Relaxed structures: P63/mmc Ti2InN(0001) on Amm2 KNbO3(010)

11 cells of Ti2InN(0001) on 4 of KNbO3(010), with [5-4-10] along [100]; the film is strained by +4.4% and −3.2% in the plane and −0.2% along its normal. The learned potential PET-MAD placed the film on the substrate, for up to three pairs of terminations. DFT then relaxed up to 6 Å on each side of the interface, with the rest of the substrate held and the rest of the film rigid, and the same atoms of each slab alone.

The interface (22 In, 28 K, 22 N, 28 Nb, 84 O and 44 Ti atoms), relaxed in r2SCAN+rVV10:
228
Lattice="7.9309 0 0 0 11.4028 0 0 0 46.08" pbc="T T F"
O 1.984 1.568 6.762
O 5.949 1.568 6.762
O 1.984 7.27 6.762
O 5.949 7.27 6.762
K 0.002 0.03 7.728
K 3.967 0.03 7.728
K 0.002 5.731 7.728
K 3.967 5.731 7.728
O 0 3.104 8.018
O 3.965 3.104 8.018
O 0 8.806 8.018
O 3.965 8.806 8.018
Nb 1.982 2.7 8.117
Nb 5.948 2.7 8.117
Nb 1.982 8.402 8.117
Nb 5.948 8.402 8.117
O 1.983 4.515 9.347
O 5.948 4.515 9.347
O 1.983 10.216 9.347
O 5.948 10.216 9.347
O 1.982 1.567 9.55
O 5.947 1.567 9.55
O 1.982 7.269 9.55
O 5.947 7.269 9.55
O 3.964 0.091 10.888
O 7.929 0.091 10.888
K 0.003 2.858 10.913
K 3.969 2.858 10.913
Nb 1.997 5.601 10.864
Nb 5.963 5.601 10.864
O 3.964 5.793 10.888
O 7.929 5.793 10.888
K 0.003 8.559 10.913
K 3.969 8.559 10.913
Nb 1.997 11.302 10.864
Nb 5.963 11.302 10.864
O 1.983 1.504 12.305
O 5.948 1.504 12.305
O 1.983 4.355 12.28
O 5.948 4.355 12.28
O 1.983 7.205 12.305
O 5.948 7.205 12.305
O 1.983 10.056 12.28
O 5.948 10.056 12.28
Nb 1.983 2.756 13.713
Nb 5.948 2.756 13.713
O 0 2.938 13.713
O 3.965 2.938 13.713
K 0 5.684 13.713
K 3.965 5.684 13.713
Nb 1.983 8.457 13.713
Nb 5.948 8.457 13.713
O 0 8.639 13.713
O 3.965 8.639 13.713
K 0 11.385 13.713
K 3.965 11.385 13.713
O 1.983 1.504 15.121
O 5.948 1.504 15.121
O 1.983 4.355 15.147
O 5.948 4.355 15.147
O 1.983 7.205 15.121
O 5.948 7.205 15.121
O 1.983 10.056 15.147
O 5.948 10.056 15.147
O 0 0.087 16.555
O 3.965 0.087 16.555
K 0 2.833 16.555
K 3.965 2.833 16.555
Nb 1.983 5.606 16.555
Nb 5.948 5.606 16.555
O 0 5.788 16.555
O 3.965 5.788 16.555
K 0 8.534 16.555
K 3.965 8.534 16.555
Nb 1.983 11.308 16.555
Nb 5.948 11.308 16.555
O 1.983 1.504 17.988
O 5.948 1.504 17.988
O 1.983 4.355 17.963
O 5.948 4.355 17.963
O 1.983 7.205 17.988
O 5.948 7.205 17.988
O 1.983 10.056 17.963
O 5.948 10.056 17.963
Nb 1.983 2.756 19.396
Nb 5.948 2.756 19.396
O 0 2.938 19.396
O 3.965 2.938 19.396
K 0 5.684 19.396
K 3.965 5.684 19.396
Nb 1.983 8.457 19.396
Nb 5.948 8.457 19.396
O 0 8.639 19.396
O 3.965 8.639 19.396
K 0 11.385 19.396
K 3.965 11.385 19.396
O 5.991 1.468 20.84
O 1.991 7.137 20.842
O 5.921 7.167 20.836
O 1.98 1.433 20.858
O 1.943 4.275 20.923
O 5.953 4.305 20.869
O 2.002 9.992 20.933
O 5.963 10.041 20.895
K 7.928 8.562 22.117
Nb 5.982 0.008 22.18
K 0 2.851 22.208
K 3.996 2.859 22.181
Nb 5.905 5.631 22.191
Nb 1.958 5.674 22.177
K 3.964 8.555 22.16
Nb 2.023 11.377 22.196
O 0.039 0.032 22.342
O 3.998 0.13 22.279
O 3.929 5.674 22.25
O 7.906 5.819 22.279
O 5.939 4.335 23.739
O 5.891 10.06 23.749
O 6.045 1.565 23.79
O 2.131 7.094 23.811
O 5.651 7.211 23.758
O 2.024 1.42 23.857
O 1.897 4.283 23.873
O 2.167 9.934 23.873
O 0.008 8.572 24.726
K 4.105 0.002 24.844
K 7.814 5.786 24.783
K 0.038 0.021 24.925
K 3.961 5.715 24.9
Nb 6.107 8.593 24.938
Nb 2.168 2.858 25.054
Nb 5.925 2.908 25.14
Nb 1.891 8.49 25.054
O 3.997 3.192 25.728
O 3.332 8.653 26.451
O 5.725 1.235 26.571
O 6.781 4.403 26.605
O 1.225 6.743 26.61
O 6.12 7.415 26.597
O 2.583 0.405 26.708
Ti 0.647 4.816 27.734
Ti 4.992 8.89 27.723
Ti 1.445 1.679 27.769
Ti 6.508 2.686 27.754
Ti 3.554 3.804 27.759
Ti 5.766 5.818 27.794
Ti 2.794 6.899 27.828
Ti 0.003 7.939 27.764
Ti 2.135 10.1 27.783
Ti 4.271 0.691 27.854
Ti 7.013 11.106 27.862
N 3.084 2.074 28.904
N 0.221 3.122 28.899
N 5.263 4.101 28.907
N 2.367 5.163 28.889
N 7.427 6.199 28.894
N 4.541 7.232 28.927
N 1.667 8.297 28.915
N 6.676 9.311 28.893
N 3.799 10.355 28.911
N 0.896 11.384 28.895
N 5.975 1.006 29.101
Ti 2.6 0.331 30.046
Ti 7.706 1.385 30.013
Ti 4.781 2.417 30.006
Ti 1.899 3.461 29.984
Ti 6.951 4.471 30.016
Ti 4.058 5.517 29.982
Ti 1.178 6.548 30.011
Ti 6.231 7.601 30.003
Ti 3.343 8.645 30.006
Ti 0.444 9.655 29.98
Ti 5.479 10.654 30.021
In 4.345 0.669 32.385
In 1.461 1.705 32.385
In 6.508 2.742 32.385
In 3.624 3.779 32.385
In 0.74 4.815 32.385
In 5.787 5.852 32.385
In 2.903 6.888 32.385
In 0.019 7.925 32.385
In 5.066 8.962 32.385
In 2.182 9.998 32.385
In 7.229 11.035 32.385
Ti 2.652 0.32 34.737
Ti 7.699 1.357 34.737
Ti 4.815 2.393 34.737
Ti 1.931 3.43 34.737
Ti 6.978 4.467 34.737
Ti 4.094 5.503 34.737
Ti 1.21 6.54 34.737
Ti 6.257 7.577 34.737
Ti 3.373 8.613 34.737
Ti 0.489 9.65 34.737
Ti 5.536 10.686 34.737
N 6.006 1.012 35.833
N 3.122 2.049 35.833
N 0.238 3.085 35.833
N 5.285 4.122 35.833
N 2.401 5.158 35.833
N 7.448 6.195 35.833
N 4.564 7.232 35.833
N 1.68 8.268 35.833
N 6.727 9.305 35.833
N 3.843 10.341 35.833
N 0.959 11.378 35.833
Ti 4.317 0.664 36.927
Ti 1.434 1.7 36.927
Ti 6.481 2.737 36.927
Ti 3.596 3.774 36.927
Ti 0.713 4.81 36.927
Ti 5.76 5.847 36.927
Ti 2.876 6.883 36.927
Ti 7.922 7.92 36.927
Ti 5.038 8.957 36.927
Ti 2.155 9.993 36.927
Ti 7.201 11.03 36.927
In 2.649 0.312 39.389
In 7.696 1.349 39.389
In 4.812 2.386 39.389
In 1.928 3.422 39.389
In 6.975 4.459 39.389
In 4.091 5.496 39.389
In 1.207 6.532 39.389
In 6.254 7.569 39.389
In 3.37 8.605 39.389
In 0.486 9.642 39.389
In 5.533 10.679 39.389

The strained slab of P63/mmc Ti2InN(0001) alone (22 In, 22 N and 44 Ti atoms), relaxed in r2SCAN+rVV10:
88
Lattice="7.9309 0 0 0 11.4028 0 0 0 25.6" pbc="T T F"
Ti 4.28 0.565 6.994
Ti 1.396 1.601 6.994
Ti 6.442 2.639 6.994
Ti 3.558 3.676 6.994
Ti 0.674 4.712 6.994
Ti 5.721 5.748 6.994
Ti 2.837 6.784 6.994
Ti 7.885 7.821 6.994
Ti 5.001 8.858 6.994
Ti 2.116 9.895 6.994
Ti 7.163 10.931 6.994
N 5.967 0.923 8.079
N 3.083 1.96 8.078
N 0.199 2.996 8.078
N 5.246 4.033 8.079
N 2.362 5.069 8.079
N 7.409 6.106 8.079
N 4.525 7.143 8.078
N 1.641 8.179 8.079
N 6.688 9.216 8.079
N 3.804 10.252 8.079
N 0.92 11.289 8.079
Ti 2.609 0.237 9.179
Ti 7.656 1.274 9.179
Ti 4.772 2.31 9.179
Ti 1.888 3.347 9.179
Ti 6.935 4.384 9.179
Ti 4.051 5.42 9.179
Ti 1.167 6.457 9.179
Ti 6.214 7.494 9.179
Ti 3.33 8.53 9.179
Ti 0.446 9.567 9.179
Ti 5.493 10.603 9.179
In 4.326 0.575 11.559
In 1.442 1.612 11.559
In 6.489 2.648 11.559
In 3.605 3.685 11.559
In 0.721 4.722 11.559
In 5.768 5.758 11.559
In 2.884 6.795 11.559
In 0 7.832 11.559
In 5.047 8.868 11.559
In 2.163 9.905 11.559
In 7.21 10.941 11.559
Ti 2.633 0.227 13.912
Ti 7.68 1.263 13.912
Ti 4.796 2.3 13.912
Ti 1.912 3.337 13.912
Ti 6.959 4.373 13.912
Ti 4.075 5.41 13.912
Ti 1.191 6.447 13.912
Ti 6.238 7.483 13.912
Ti 3.354 8.52 13.912
Ti 0.47 9.556 13.912
Ti 5.517 10.593 13.912
N 5.987 0.918 15.008
N 3.103 1.955 15.008
N 0.219 2.992 15.008
N 5.266 4.028 15.008
N 2.382 5.065 15.008
N 7.429 6.102 15.008
N 4.545 7.138 15.008
N 1.661 8.175 15.008
N 6.708 9.211 15.008
N 3.824 10.248 15.008
N 0.94 11.285 15.008
Ti 4.298 0.57 16.102
Ti 1.415 1.607 16.102
Ti 6.461 2.644 16.102
Ti 3.577 3.68 16.102
Ti 0.694 4.717 16.102
Ti 5.74 5.754 16.102
Ti 2.856 6.79 16.102
Ti 7.903 7.827 16.102
Ti 5.019 8.863 16.102
Ti 2.135 9.9 16.102
Ti 7.182 10.937 16.102
In 2.63 0.219 18.564
In 7.677 1.256 18.564
In 4.793 2.292 18.564
In 1.909 3.329 18.564
In 6.956 4.366 18.564
In 4.072 5.402 18.564
In 1.188 6.439 18.564
In 6.235 7.475 18.564
In 3.351 8.512 18.564
In 0.467 9.549 18.564
In 5.514 10.585 18.564
